Relaxed structures from a DFT study of Te on Se's site in free-standing monolayer 1T-SnSe2

They can include metastable forms and reference structures, such as a clean host or a free molecule. Learned potentials proposed many of the starting structures, and made any amorphous part.

A slab (Se71Sn36Te), relaxed in rev-vdW-DF2:
108
Lattice="23.0873 0 0 -11.5437 19.9942 0 0 0 19" pbc="T T F"
Se 9.616 1.11 7.717
Se 13.471 1.11 7.718
Se 7.692 4.443 7.728
Se 11.544 4.444 7.716
Se 15.396 4.443 7.729
Se 5.769 7.773 7.729
Se 9.618 7.775 7.719
Se 13.469 7.775 7.719
Se 17.318 7.773 7.73
Se -3.845 11.105 7.719
Se 0 11.103 7.724
Se 3.845 11.105 7.719
Se 7.696 11.108 7.717
Se 11.544 11.11 7.72
Se 15.391 11.108 7.717
Se -5.773 14.443 7.719
Se -1.924 14.44 7.713
Se 1.924 14.44 7.713
Se 5.773 14.444 7.72
Se 9.621 14.444 7.73
Se 13.466 14.444 7.73
Se -3.852 17.775 7.722
Se 0 17.773 7.712
Se 3.853 17.775 7.724
Se 1.906 1.121 7.828
Se 5.759 1.11 7.75
Se 17.328 1.11 7.752
Se 21.181 1.121 7.829
Se -0.001 4.423 7.828
Se 3.837 4.437 7.775
Se 19.25 4.437 7.776
Se -1.917 7.765 7.752
Se 1.917 7.765 7.752
Se -7.702 17.784 7.751
Se 7.702 17.784 7.753
Se 11.543 17.785 7.776
Sn 7.699 -0.001 9.327
Sn 11.544 -0.001 9.313
Sn 15.389 -0.001 9.329
Sn 5.788 3.333 9.348
Sn 9.624 3.332 9.319
Sn 13.463 3.331 9.319
Sn 17.299 3.333 9.35
Sn 3.857 6.679 9.35
Sn 7.699 6.667 9.326
Sn 11.544 6.665 9.318
Sn 15.388 6.667 9.328
Sn -5.773 10.002 9.321
Sn -1.925 10 9.329
Sn 1.925 10 9.329
Sn 5.773 10.002 9.32
Sn 9.62 9.997 9.319
Sn 13.467 9.997 9.319
Sn -7.692 13.326 9.321
Sn -3.847 13.33 9.314
Sn 0 13.33 9.314
Sn 3.847 13.33 9.315
Sn 7.693 13.326 9.321
Sn 11.544 13.325 9.328
Sn -9.612 16.647 9.35
Sn -5.77 16.66 9.328
Sn -1.923 16.661 9.313
Sn 1.923 16.661 9.314
Sn 5.77 16.66 9.329
Sn 3.851 -0.002 9.378
Sn 19.236 -0.002 9.379
Sn 1.956 3.351 9.428
Sn 21.131 3.351 9.43
Sn -3.856 6.679 9.35
Sn 0 6.669 9.379
Sn 9.612 16.648 9.351
Sn 11.544 19.957 9.43
Se 7.72 2.22 10.931
Se 11.543 2.22 10.917
Se 15.367 2.22 10.933
Se 5.787 5.562 10.94
Se 9.625 5.554 10.92
Se 13.462 5.554 10.921
Se 17.3 5.562 10.942
Se -3.858 8.909 10.934
Se 0 8.907 10.945
Se 3.858 8.908 10.933
Se 7.699 8.89 10.921
Se 11.544 8.886 10.918
Se 15.388 8.891 10.922
Se -5.77 12.22 10.918
Se -1.924 12.226 10.919
Se 1.924 12.226 10.919
Se 5.77 12.219 10.919
Se 9.617 12.214 10.922
Se 13.47 12.214 10.922
Se -7.682 15.531 10.933
Se -3.842 15.548 10.918
Se 3.841 15.548 10.919
Se 7.682 15.531 10.934
Se 11.544 15.534 10.942
Se 0 15.551 10.913
Se -5.754 18.873 10.943
Se -1.918 18.88 10.917
Se 1.918 18.88 10.918
Se 5.754 18.873 10.945
Se 3.908 2.224 10.985
Se 19.18 2.223 10.986
Se -1.955 5.605 10.986
Se 1.955 5.604 10.985
Se -9.591 18.831 10.986
Se 9.591 18.831 10.987
Te 0.001 2.222 11.288
